Relaxed structures: P-3m1 Ta2C(0001) on Fd-3m LaNi2(111)

3 cells of Ta2C(0001) on 1 of LaNi2(111), with [01-10] along [10-1]; the film is strained by −4.2% and −4.2% in the plane and +3.1% along its normal. The learned potential PET-MAD placed the film on the substrate, for up to three pairs of terminations. DFT then relaxed up to 6 Å on each side of the interface, with the rest of the substrate held and the rest of the film rigid, and the same atoms of each slab alone.

The interface (9 C, 6 La, 12 Ni and 18 Ta atoms), relaxed in r2SCAN+rVV10:
45
Lattice="5.1454 0 0 -2.5727 4.4561 0 0 0 40.32" pbc="T T F"
La 0.014 0.01 6.742
Ni -1.26 2.237 8.267
Ni 1.276 2.239 8.266
Ni 0.013 4.435 8.268
La -2.566 4.451 9.851
Ni 0.005 2.968 10.36
La 2.575 1.481 10.865
Ni 0 1.485 12.428
Ni -1.286 3.713 12.428
Ni 1.286 3.713 12.428
La 2.584 1.495 14.035
Ni 0.011 0.013 14.507
La 0.004 2.987 15.026
Ni 1.292 0.765 16.582
Ni 3.886 0.761 16.578
Ni 2.593 3 16.583
La 0.034 3.008 18.139
Ni 2.605 1.513 18.708
Ta 3.495 0.098 20.833
Ta 0.931 1.539 20.839
Ta -1.685 3.038 20.844
C 1.777 0.069 22.132
C -0.803 1.563 22.132
C 1.767 3.041 22.132
Ta 0.057 0.074 23.432
Ta 2.63 1.558 23.412
Ta 0.058 3.044 23.415
Ta 3.488 0.072 25.891
Ta 0.915 1.557 25.891
Ta -1.658 3.043 25.891
C 1.773 0.073 27.193
C -0.8 1.558 27.193
C 1.773 3.044 27.193
Ta 0.059 0.073 28.494
Ta 2.632 1.559 28.494
Ta 0.059 3.044 28.494
Ta 3.488 0.073 30.964
Ta 0.916 1.559 30.964
Ta -1.657 3.044 30.964
C 1.774 0.074 32.277
C -0.798 1.56 32.277
C 1.774 3.045 32.277
Ta 0.059 0.076 33.585
Ta 2.632 1.561 33.585
Ta 0.059 3.047 33.585

The strained slab of P-3m1 Ta2C(0001) alone (9 C and 18 Ta atoms), relaxed in r2SCAN+rVV10:
27
Lattice="5.1454 0 0 -2.5727 4.4561 0 0 0 25.92" pbc="T T F"
Ta 3.504 0.12 6.626
Ta 0.931 1.605 6.626
Ta -1.641 3.091 6.626
C 1.79 0.121 7.897
C -0.783 1.606 7.897
C 1.789 3.092 7.897
Ta 0.074 0.121 9.178
Ta 2.647 1.606 9.178
Ta 0.074 3.092 9.178
Ta 3.501 0.116 11.658
Ta 0.929 1.601 11.658
Ta -1.644 3.086 11.658
C 1.787 0.117 12.96
C -0.786 1.602 12.96
C 1.787 3.087 12.96
Ta 0.073 0.117 14.261
Ta 2.645 1.602 14.261
Ta 0.073 3.088 14.261
Ta 3.502 0.117 16.731
Ta 0.93 1.602 16.731
Ta -1.643 3.088 16.731
C 1.788 0.118 18.044
C -0.785 1.603 18.044
C 1.788 3.088 18.044
Ta 0.073 0.12 19.352
Ta 2.646 1.605 19.352
Ta 0.073 3.09 19.352

The interface (9 C, 6 La, 12 Ni and 18 Ta atoms), relaxed in r2SCAN+rVV10:
45
Lattice="5.1454 0 0 -2.5727 4.4561 0 0 0 40.96" pbc="T T F"
La 2.577 1.48 6.802
Ni 0.01 2.978 6.879
Ni 0.005 1.422 8.635
Ni -1.337 3.738 8.637
Ni 1.344 3.739 8.64
La 2.579 1.477 10.094
Ni -2.568 4.452 10.728
La 0.004 2.964 11.179
Ni 1.286 0.743 12.76
Ni 3.859 0.743 12.76
Ni 2.573 2.971 12.76
La -0.021 2.968 14.299
Ni 2.543 1.487 14.814
La 2.541 4.453 15.503
Ni 1.158 2.258 16.837
Ni 2.417 0.036 16.857
Ni 3.721 2.292 16.866
La 4.259 0.376 18.724
Ta 1.889 1.732 21.485
Ta -0.684 3.223 21.482
Ta 4.467 0.246 21.567
C 2.732 0.25 22.795
C 0.181 1.75 22.794
C 2.756 3.204 22.795
Ta 1.031 0.251 24.082
Ta 3.604 1.735 24.08
Ta 1.032 3.221 24.081
Ta 4.462 0.252 26.554
Ta 1.889 1.737 26.554
Ta -0.684 3.223 26.554
C 2.747 0.253 27.856
C 0.174 1.738 27.856
C 2.747 3.224 27.856
Ta 1.033 0.253 29.157
Ta 3.606 1.739 29.157
Ta 1.033 3.224 29.157
Ta 4.462 0.253 31.627
Ta 1.89 1.739 31.627
Ta -0.683 3.224 31.627
C 2.748 0.254 32.94
C 0.175 1.74 32.94
C 2.748 3.225 32.94
Ta 1.034 0.256 34.248
Ta 3.606 1.741 34.248
Ta 1.033 3.227 34.248
